Relaxed structures: Eu on CdSe(10-10)

The contact is strained to fit the semiconductor's face, in one or more orientations, and the learned potential PET-MAD chose the terminations. DFT then relaxed each cell, with the semiconductor's middle held.

A periodic cell with two interfaces (Cd37Eu27Se44), relaxed in r2SCAN:
108
Lattice="0 7.0889 0 -13.0384 0 0 -2.0829 -0.19 35.8017" pbc="T T T"
Se -13.038 0.879 0.627
Se -8.692 0.879 0.627
Se -4.346 0.879 0.627
Cd -13.038 3.544 0.627
Cd -8.692 3.544 0.627
Cd -4.346 3.544 0.627
Cd -13.038 0 3.136
Cd -8.692 0 3.136
Cd -4.346 0 3.136
Se -13.038 4.424 3.136
Se -8.692 4.424 3.136
Se -4.346 4.424 3.136
Se -10.865 0.879 4.391
Se -6.519 0.879 4.391
Se -2.173 0.879 4.391
Cd -10.865 3.544 4.391
Cd -6.519 3.544 4.391
Cd -2.173 3.544 4.391
Se -2.234 4.671 6.756
Cd -6.573 6.853 6.849
Cd -2.218 0.272 6.916
Se -10.634 4.397 6.948
Cd -10.97 7 6.864
Se -6.433 4.2 7.052
Cd -13.046 4.017 7.834
Se -8.791 0.849 8.107
Se -13.027 1.272 8.082
Cd -4.069 3.421 8.068
Se -4.426 0.6 8.426
Eu -6.748 2.4 9.549
Eu -10.857 2.752 9.954
Cd -8.414 6.18 10.194
Se -12.896 5.162 10.317
Eu -1.728 0.654 10.466
Se -3.805 3.306 10.799
Eu -5.327 5.859 11.243
Cd -8.549 3.949 12
Cd -8.158 1.103 12.303
Se -12.698 1.728 12.339
Eu -11.021 6.298 12.349
Eu -1.478 4.191 12.636
Se -3.138 6.801 12.984
Eu -5.05 2.171 13.373
Se -6.501 4.771 13.715
Eu -10.675 2.657 14.369
Se -12.465 5.176 14.65
Eu -1.05 0.677 14.897
Cd -7.851 0.307 14.993
Se -2.817 3.177 15.181
Eu -4.44 5.748 15.53
Eu -7.663 3.649 16.21
Eu -10.615 6.377 16.696
Eu -13.73 4.14 17.141
Eu -4.214 2.203 17.628
Eu -7.283 0.013 18.209
Eu -10.117 2.566 18.892
Eu -13.269 0.768 19.279
Se -2.171 3.116 19.567
Eu -3.428 5.874 19.647
Cd -9.922 5.801 19.913
Se -5.369 1.126 20.151
Eu -6.936 3.82 20.472
Eu -12.921 4.341 20.935
Se -1.339 6.839 21.825
Eu -7.525 0.528 22.15
Cd -10.096 3.442 22.169
Eu -3.531 2.049 22.307
Cd -4.761 5.362 22.453
Eu -11.241 0.022 22.755
Se -6.374 3.005 23.364
Cd -13.518 2.671 23.592
Eu -1.756 5.589 24.566
Se -4.197 0.131 25.033
Se -8.766 0.283 24.979
Eu -6.544 5.293 25.232
Se -12.748 0.54 25.253
Eu -10.676 2.667 25.556
Eu -6.367 1.843 26.013
Se -13.016 4.134 27.321
Se -8.481 3.928 27.362
Se -4.366 3.973 27.358
Cd -8.774 6.628 27.628
Cd -4.115 6.649 27.695
Cd -12.911 6.758 27.766
Se -6.45 0.522 28.784
Cd -2.089 3.36 28.825
Se -10.75 0.715 28.892
Se -2.064 0.655 28.91
Cd -10.887 3.467 28.904
Cd -6.364 3.29 29.023
Se -10.775 4.234 31.41
Se -6.429 4.234 31.41
Se -2.083 4.234 31.41
Cd -10.775 6.899 31.41
Cd -6.429 6.899 31.41
Cd -2.083 6.899 31.41
Se -12.948 0.689 32.665
Se -8.602 0.689 32.665
Se -4.256 0.689 32.665
Cd -12.948 3.354 32.665
Cd -8.602 3.354 32.665
Cd -4.256 3.354 32.665
Se -12.948 4.234 35.174
Se -8.602 4.234 35.174
Se -4.256 4.234 35.174
Cd -12.948 6.899 35.174
Cd -8.602 6.899 35.174
Cd -4.256 6.899 35.174
